Relaxed structures: RaMgAsH

In RaMgAsH, every As atom was replaced by P, Sb or Bi. Each began in the structure of RaMgAsH, and the atoms and the lattice relaxed within its symmetry.

RaMgAsH (P3m1), relaxed in HSE06:
{"group": "P3m1", "cell": {"a": 4.56, "c": 5.303}, "sites": [["As", "1c", "2/3", "1/3", 0.5454], ["H", "1b", "1/3", "2/3", 0.1025], ["Mg", "1b", "1/3", "2/3", 0.463], ["Ra", "1a", 0, 0, 0.9992]]}

RaMgBiH (P3m1), relaxed in HSE06:
{"group": "P3m1", "cell": {"a": 4.878, "c": 5.488}, "sites": [["Bi", "1c", "2/3", "1/3", 0.5543], ["H", "1b", "1/3", "2/3", 0.0999], ["Mg", "1b", "1/3", "2/3", 0.4461], ["Ra", "1a", 0, 0, 0.0099]]}

RaMgPH (P3m1), held on the lattice of RaMgAsH, relaxed in HSE06:
{"group": "P3m1", "cell": {"a": 4.56, "c": 5.304}, "sites": [["H", "1b", "1/3", "2/3", 0.1047], ["Mg", "1b", "1/3", "2/3", 0.4665], ["P", "1c", "2/3", "1/3", 0.545], ["Ra", "1a", 0, 0, 0.994]]}

RaMgPH (P3m1), held on the lattice of RaMgAsH, relaxed in PBEsol:
{"group": "P3m1", "cell": {"a": 4.547, "c": 5.143}, "sites": [["H", "1b", "1/3", "2/3", 0.0954], ["Mg", "1b", "1/3", "2/3", 0.4724], ["P", "1c", "2/3", "1/3", 0.5415], ["Ra", "1a", 0, 0, 0.0009]]}

RaMgPH (P3m1), held on the lattice of RaMgAsH, relaxed in r2SCAN:
{"group": "P3m1", "cell": {"a": 4.561, "c": 5.346}, "sites": [["H", "1b", "1/3", "2/3", 0.1076], ["Mg", "1b", "1/3", "2/3", 0.4652], ["P", "1c", "2/3", "1/3", 0.544], ["Ra", "1a", 0, 0, 0.9934]]}
